Relaxed point defects in BAs (R3m)

Each is one defect in a periodic cell, named by the atoms that it adds and removes. Nearby atoms may have rearranged, and its site needn't be the most stable one. Unless it was free, the lattice is the bulk crystal's, which may come from another functional.

One interstitial H atom (As45B45H, charge +1), loosely relaxed in r2SCAN:
91
Lattice="-5.0531 -8.7522 0 5.0531 -8.7522 0 1.6844 -4.8623 13.9115" pbc="T T T"
B 1.674 -14.577 0.01
B -0.005 -11.671 0.012
B 3.362 -11.672 0.004
B -1.684 -8.761 0
B 1.682 -8.762 0.004
B 5.043 -8.758 0.005
B -0.011 -5.843 0.001
B 3.354 -5.841 0.008
B 1.671 -2.928 0.008
As -0.006 -17.507 2.092
As -1.692 -14.59 2.093
As 1.677 -14.586 2.097
As -3.376 -11.675 2.093
As -0.006 -11.672 2.096
As 3.365 -11.671 2.091
As -1.689 -8.757 2.091
As 1.681 -8.757 2.09
As -0.005 -5.839 2.091
B -0.012 -13.617 2.789
B -1.695 -10.703 2.787
B 1.676 -10.701 2.786
B -3.376 -7.783 2.782
B -0.007 -7.784 2.783
B 3.359 -7.784 2.784
B -1.691 -4.865 2.784
B 1.676 -4.866 2.79
B -0.009 -1.949 2.786
As 1.675 -16.537 4.846
As 3.36 -13.62 4.848
As 5.037 -10.701 4.849
As -0.011 -7.785 4.849
As 3.354 -7.789 4.847
As -0.011 -13.621 4.854
As -1.698 -10.701 4.853
As 1.67 -10.703 4.85
As 1.674 -4.867 4.857
B -0.017 -15.571 5.531
B 1.673 -12.65 5.538
B -3.388 -9.73 5.537
B -0.017 -9.729 5.543
B 3.349 -9.732 5.543
B -1.698 -6.813 5.539
B 1.67 -6.814 5.542
B -0.013 -3.894 5.542
B -1.694 -12.646 5.55
As 1.66 -18.48 7.623
As -0.013 -15.584 7.613
As 3.362 -15.566 7.627
As 1.685 -12.651 7.624
As -1.692 -12.649 7.649
As 5.044 -12.644 7.63
As -0.014 -9.727 7.632
As 3.348 -9.735 7.632
As 1.675 -6.816 7.63
B 1.678 -16.537 8.322
B 0.01 -13.644 8.307
B 3.371 -13.623 8.332
B -1.705 -10.69 8.328
B 1.667 -10.709 8.332
B 5.038 -10.7 8.334
B -0.006 -7.783 8.335
B 3.359 -7.791 8.332
B 1.679 -4.869 8.325
As 1.689 -16.521 10.41
As 0.142 -13.755 10.378
As 3.403 -13.622 10.419
As 1.655 -10.717 10.416
As 5.021 -10.696 10.42
As -1.753 -10.568 10.411
As 0.004 -7.769 10.422
As 3.345 -7.806 10.418
As 1.673 -4.87 10.401
H -0.76 -12.257 10.591
B 3.37 -15.559 11.133
B 1.718 -12.668 11.134
B 5.061 -12.636 11.134
B -0.018 -9.711 11.135
B 3.33 -9.744 11.133
B 1.684 -6.806 11.135
B 1.607 -18.454 11.159
B -0.04 -15.62 11.163
B -1.791 -12.611 11.193
As 1.66 -18.475 13.234
As -0.014 -15.575 13.234
As 3.36 -15.567 13.217
As 1.682 -12.655 13.218
As -1.692 -12.637 13.249
As 5.045 -12.648 13.218
As -0.013 -9.725 13.219
As 3.351 -9.735 13.218
As 1.675 -6.811 13.218

One interstitial H atom (As45B45H, charge -1), loosely relaxed in r2SCAN:
91
Lattice="-5.0531 -8.7522 0 5.0531 -8.7522 0 1.6844 -4.8623 13.9115" pbc="T T T"
B -1.669 -14.578 0.007
B -3.351 -11.667 0.007
B -5.041 -8.748 0.001
B -1.668 -8.745 0.002
B 1.692 -8.749 0.006
B -3.351 -5.83 0.002
B 0.015 -5.83 0.002
B -1.674 -2.918 0.005
As 0.019 -17.495 2.088
As -1.665 -14.575 2.092
As 1.704 -14.578 2.086
As -3.347 -11.662 2.093
As 0.019 -11.66 2.084
As 3.385 -11.662 2.091
As -1.665 -8.741 2.085
As 1.701 -8.744 2.091
As 0.021 -5.825 2.09
B 0.022 -13.608 2.783
B -1.668 -10.681 2.782
B 1.699 -10.689 2.789
B -3.353 -7.771 2.787
B 0.014 -7.77 2.79
B 3.384 -7.771 2.789
B -1.668 -4.855 2.791
B 1.699 -4.855 2.797
B 0.016 -1.937 2.788
As 0.017 -13.599 4.844
As -1.664 -10.685 4.842
As 1.696 -16.523 4.855
As 3.385 -13.605 4.857
As 1.695 -10.688 4.854
As 5.069 -10.69 4.855
As 0.015 -7.766 4.857
As 3.381 -7.768 4.855
As 1.717 -4.842 4.865
B 0.008 -15.545 5.547
B -1.641 -12.611 5.544
B 1.692 -12.633 5.544
B -3.355 -9.718 5.547
B 0.009 -9.716 5.545
B 3.38 -9.717 5.549
B 1.698 -6.793 5.55
B 0.018 -3.882 5.55
B -1.678 -6.8 5.551
As 1.702 -18.478 7.639
As 3.373 -15.553 7.639
As 0 -15.538 7.639
As -1.719 -12.646 7.616
As 1.654 -12.637 7.629
As 5.002 -12.623 7.63
As -0.014 -9.746 7.631
As 3.379 -9.721 7.642
As 1.672 -6.863 7.63
B 1.689 -16.526 8.324
B -0.017 -13.581 8.312
B 3.314 -13.577 8.315
B -1.66 -10.716 8.313
B 1.689 -10.693 8.33
B 5.07 -10.693 8.336
B 0.002 -7.836 8.319
B 3.379 -7.773 8.335
B 1.145 -5.177 8.606
H 0.196 -5.74 9.157
As 1.702 -16.521 10.414
As 0.017 -13.597 10.405
As 3.385 -13.594 10.41
As -1.66 -10.687 10.406
As 1.701 -10.687 10.42
As 5.077 -10.69 10.425
As 0.024 -7.771 10.41
As 3.386 -7.764 10.425
As 1.715 -4.845 10.502
B 1.704 -18.468 11.117
B 0.015 -15.545 11.116
B 3.384 -15.548 11.108
B -1.651 -12.618 11.129
B 1.698 -12.636 11.122
B 0.01 -9.713 11.122
B 3.384 -9.714 11.12
B 5.064 -12.627 11.155
B 1.701 -6.803 11.157
As 1.699 -18.474 13.206
As 0.011 -15.553 13.206
As 3.382 -15.555 13.201
As -1.667 -12.635 13.213
As 1.693 -12.637 13.207
As 5.053 -12.632 13.227
As 0.011 -9.723 13.208
As 3.381 -9.721 13.209
As 1.695 -6.815 13.227
B 1.701 -16.526 13.906

One interstitial H atom (As45B45H, atomic moments summing to 0.6 μB), loosely relaxed in r2SCAN:
91
Lattice="-5.0531 -8.7522 0 5.0531 -8.7522 0 1.6844 -4.8623 13.9115" pbc="T T T"
B -1.671 -14.578 0.007
B -3.351 -11.667 0.006
B -5.038 -8.746 0.001
B -1.667 -8.748 0.003
B 1.697 -8.747 0.005
B -3.353 -5.825 0.003
B 0.015 -5.829 0.002
B -1.671 -2.913 0.004
As 0.017 -17.496 2.087
As -1.672 -14.579 2.09
As 1.701 -14.578 2.088
As -3.354 -11.666 2.09
As 0.015 -11.663 2.085
As 3.382 -11.663 2.089
As -1.667 -8.745 2.087
As 1.698 -8.746 2.09
As 0.014 -5.828 2.09
B 0.01 -13.609 2.782
B -1.675 -10.691 2.782
B 1.695 -10.691 2.786
B -3.356 -7.772 2.783
B 0.011 -7.774 2.789
B 3.382 -7.774 2.783
B -1.674 -4.855 2.789
B 1.695 -4.857 2.793
B 0.012 -1.937 2.783
As 1.692 -16.525 4.849
As 0.01 -13.612 4.845
As -1.68 -10.686 4.844
As 1.688 -10.692 4.85
As 5.058 -10.687 4.847
As 3.378 -7.776 4.847
As 3.375 -13.608 4.853
As 0.005 -7.773 4.853
As 1.691 -4.856 4.86
B 0.005 -15.555 5.545
B -1.668 -12.631 5.54
B 1.682 -12.636 5.544
B -3.366 -9.717 5.545
B 0 -9.725 5.543
B 3.369 -9.721 5.547
B -1.682 -6.801 5.547
B 1.697 -6.807 5.542
B 0.004 -3.875 5.543
As 1.684 -18.466 7.634
As 0.005 -15.561 7.634
As 3.38 -15.551 7.633
As -1.639 -12.616 7.605
As 1.652 -12.637 7.626
As 5 -12.599 7.619
As -0.014 -9.758 7.625
As 3.367 -9.725 7.637
As 1.69 -6.88 7.615
B 1.699 -16.522 8.336
B -0.016 -13.62 8.343
B 3.322 -13.581 8.321
B -1.702 -10.708 8.344
B 1.679 -10.701 8.34
B 5.058 -10.681 8.343
B -0.002 -7.838 8.32
B 3.382 -7.785 8.342
B 1.219 -5.129 8.568
H 0.273 -5.691 9.096
As 1.705 -16.519 10.422
As 0.025 -13.602 10.426
As 3.392 -13.595 10.417
As -1.661 -10.676 10.428
As 1.699 -10.687 10.426
As 5.071 -10.685 10.429
As 0.027 -7.762 10.413
As 3.386 -7.768 10.428
As 1.734 -4.831 10.504
B 1.698 -18.464 11.124
B 0.015 -15.55 11.123
B 3.386 -15.547 11.114
B -1.639 -12.61 11.14
B 1.705 -12.634 11.127
B 0.016 -9.705 11.126
B 3.381 -9.715 11.127
B 5.073 -12.625 11.151
B 1.709 -6.793 11.151
As 1.695 -18.472 13.211
As 0.011 -15.555 13.21
As 3.384 -15.553 13.206
As -1.665 -12.632 13.221
As 1.697 -12.637 13.214
As 5.059 -12.631 13.226
As 0.013 -9.718 13.213
As 3.38 -9.72 13.214
As 1.699 -6.809 13.226
B 1.701 -16.525 13.907
